Relaxed point defects in TiCoSi (Pnma)

Each is one defect in a periodic cell, named by the atoms that it adds and removes. Nearby atoms may have rearranged, and its site needn't be the most stable one. Unless it was free, the lattice is the bulk crystal's, which may come from another functional.

One Ti vacancy (Co24Si24Ti23), relaxed in PBEsol:
71
Lattice="6.0544 3.6744 6.8143 6.0544 -3.6744 -6.8143 0 14.6976 6.8143" pbc="T T T"
Co 6.191 -2.783 -5.629
Si 7.342 -0.938 -4.318
Co 5.155 -0.997 -3.839
Co 6.96 0.883 -2.984
Si 4.704 0.882 -2.66
Ti 8.96 -0.91 -2.164
Ti 2.933 -0.922 -2.087
Ti 5.976 2.73 -1.306
Ti 5.955 6.423 -1.31
Si 7.736 0.906 -0.777
Si 7.72 4.582 -0.769
Si 1.583 0.914 -0.704
Co 3.862 0.91 -0.47
Co 10.004 0.908 -0.453
Co 3.905 4.582 -0.448
Co 8.247 2.747 0.447
Co 2.13 2.772 0.404
Co 8.184 6.428 0.452
Si 4.394 6.42 0.747
Si 4.384 2.741 0.774
Si 10.554 2.698 0.782
Ti 6.143 0.919 1.288
Ti 6.134 4.597 1.303
Ti 6.168 8.158 1.305
Ti 3.088 8.25 2.049
Ti 9.184 4.536 2.076
Ti 3.109 4.612 2.098
Ti 9.122 8.323 2.12
Si 7.411 2.762 2.641
Si 7.165 10.179 2.622
Si 1.372 6.439 2.657
Si 7.459 6.385 2.655
Co 5.156 2.765 2.956
Co 11.215 6.424 2.97
Co 5.182 6.473 2.958
Co 6.99 8.271 3.812
Co 6.922 4.587 3.892
Co 0.868 8.272 3.856
Co 6.956 12.032 3.855
Si 4.727 8.406 4.077
Si 4.676 4.609 4.173
Si 10.717 8.264 4.189
Si 4.69 11.852 4.177
Ti 9.008 6.379 4.735
Ti 2.966 6.464 4.706
Ti 2.949 10.089 4.735
Ti 8.953 10.152 4.657
Ti 5.966 6.499 5.461
Ti 5.994 10.134 5.522
Ti 5.949 13.761 5.554
Si 7.725 8.285 6
Si 1.641 11.929 6.019
Si 7.733 11.986 6.069
Co 3.95 8.23 6.377
Co 3.872 11.967 6.393
Co 10.009 11.998 6.391
Co 8.192 10.112 7.244
Co 2.072 13.759 7.282
Co 8.304 13.798 7.307
Si 4.371 10.124 7.591
Si 4.373 13.795 7.602
Si 10.587 13.852 7.686
Ti 6.147 8.366 8.079
Ti 6.128 11.939 8.106
Ti 3.038 15.59 8.904
Ti 9.166 15.691 8.918
Si 7.432 13.788 9.45
Co 5.155 13.774 9.776
Co 6.915 15.616 10.661
Si 4.657 15.622 10.972
Ti 5.937 17.438 12.313

One Co vacancy (Co23Si24Ti24), relaxed in PBEsol:
71
Lattice="6.0544 3.6744 6.8143 6.0544 -3.6744 -6.8143 0 14.6976 6.8143" pbc="T T T"
Ti 6.096 -2.76 -5.487
Si 7.392 -1.047 -4.077
Co 5.121 -0.878 -3.861
Co 6.927 0.876 -2.959
Si 4.665 0.937 -2.618
Ti 2.958 -0.953 -2.095
Ti 9.043 -0.882 -2.054
Ti 5.959 2.766 -1.303
Ti 5.971 6.425 -1.318
Si 1.654 0.916 -0.766
Si 7.687 0.918 -0.765
Si 7.718 4.601 -0.791
Co 3.905 0.92 -0.447
Co 9.959 0.923 -0.444
Co 3.912 4.583 -0.441
Co 8.186 2.762 0.434
Co 8.212 6.432 0.447
Co 2.136 2.759 0.463
Si 4.397 2.746 0.787
Si 10.433 2.766 0.768
Si 4.413 6.43 0.775
Ti 6.144 0.914 1.312
Ti 6.148 4.591 1.302
Ti 6.151 8.322 1.312
Ti 3.092 4.56 2.101
Ti 9.166 4.613 2.092
Ti 3.101 8.251 2.077
Ti 9.145 8.297 2.087
Si 7.439 2.76 2.633
Si 1.362 6.406 2.634
Si 7.418 6.451 2.628
Si 7.391 10.223 2.734
Co 5.12 10.058 2.945
Co 5.19 2.756 2.963
Co 5.175 6.436 2.957
Co 11.227 6.42 2.956
Co 6.947 4.601 3.849
Co 0.888 8.258 3.845
Co 6.927 8.303 3.857
Si 4.8 11.938 4.115
Si 4.691 4.599 4.163
Si 4.663 8.244 4.19
Si 10.74 8.259 4.158
Ti 2.927 6.397 4.712
Ti 8.977 6.455 4.718
Ti 2.961 10.144 4.709
Ti 9.041 10.06 4.756
Ti 5.96 6.42 5.522
Ti 5.961 10.103 5.482
Ti 5.958 13.772 5.485
Si 1.654 11.941 6.046
Si 7.693 8.263 6.053
Si 7.683 11.931 6.062
Co 3.929 11.942 6.345
Co 9.934 11.927 6.331
Co 3.907 8.276 6.364
Co 8.212 10.087 7.277
Co 2.14 13.77 7.274
Co 8.19 13.782 7.261
Si 4.415 10.103 7.584
Si 4.4 13.783 7.58
Si 10.436 13.764 7.566
Ti 6.154 8.209 8.134
Ti 6.133 11.944 8.133
Ti 3.101 15.609 8.899
Ti 9.179 15.613 8.932
Si 7.436 13.776 9.451
Co 5.187 13.779 9.769
Co 6.946 15.617 10.666
Si 4.679 15.615 10.979
Ti 5.972 17.458 12.325

One Si vacancy (Co24Si23Ti24), relaxed in PBEsol:
71
Lattice="6.0544 3.6744 6.8143 6.0544 -3.6744 -6.8143 0 14.6976 6.8143" pbc="T T T"
Ti 6.119 -2.775 -5.49
Si 7.433 -0.911 -4.169
Co 5.168 -0.903 -3.871
Co 6.932 0.92 -2.956
Si 4.685 0.928 -2.632
Ti 2.944 -0.904 -2.104
Ti 5.966 2.763 -1.299
Ti 5.965 6.443 -1.286
Si 7.728 0.889 -0.776
Si 7.706 4.601 -0.778
Si 1.649 0.907 -0.75
Co 3.915 0.916 -0.44
Co 9.967 0.907 -0.45
Co 3.901 4.601 -0.436
Co 8.192 2.744 0.434
Co 8.222 6.429 0.448
Co 2.139 2.769 0.455
Si 10.442 2.749 0.771
Si 4.392 2.762 0.782
Si 4.382 6.446 0.774
Ti 6.138 0.925 1.307
Ti 6.137 4.605 1.297
Ti 6.133 8.262 1.292
Ti 3.096 4.638 2.078
Ti 9.172 4.613 2.095
Ti 3.131 8.265 2.118
Ti 9.197 8.253 2.088
Si 7.43 2.763 2.624
Si 7.418 6.432 2.635
Si 1.348 6.45 2.646
Si 7.43 10.079 2.649
Co 5.169 2.758 2.961
Co 5.156 6.417 2.983
Co 11.201 6.461 2.975
Co 5.162 10.085 2.953
Co 6.936 11.937 3.821
Co 6.923 4.589 3.862
Co 0.851 8.272 3.854
Co 6.937 8.259 3.87
Si 4.646 4.558 4.189
Si 4.693 8.262 4.208
Si 10.701 8.296 4.22
Si 4.68 11.945 4.154
Ti 2.931 6.44 4.713
Ti 8.98 6.411 4.728
Ti 2.943 10.099 4.702
Ti 8.944 10.271 4.823
Ti 8.948 13.6 4.816
Ti 5.968 6.406 5.511
Ti 6.027 10.161 5.458
Ti 6.02 13.736 5.458
Si 7.721 8.292 6.049
Si 1.677 11.942 6.037
Co 9.928 11.934 6.332
Co 3.912 8.271 6.378
Co 3.953 11.944 6.353
Co 8.125 10.212 7.234
Co 8.118 13.665 7.224
Co 2.17 13.771 7.275
Si 4.441 10.118 7.571
Si 4.437 13.766 7.577
Si 10.429 13.753 7.575
Ti 6.29 11.943 7.979
Ti 6.131 8.265 8.133
Ti 3.11 15.598 8.916
Ti 9.152 15.579 8.891
Si 7.409 13.762 9.452
Co 5.154 13.757 9.778
Co 6.956 15.618 10.656
Si 4.719 15.609 10.968
Ti 5.967 17.441 12.334
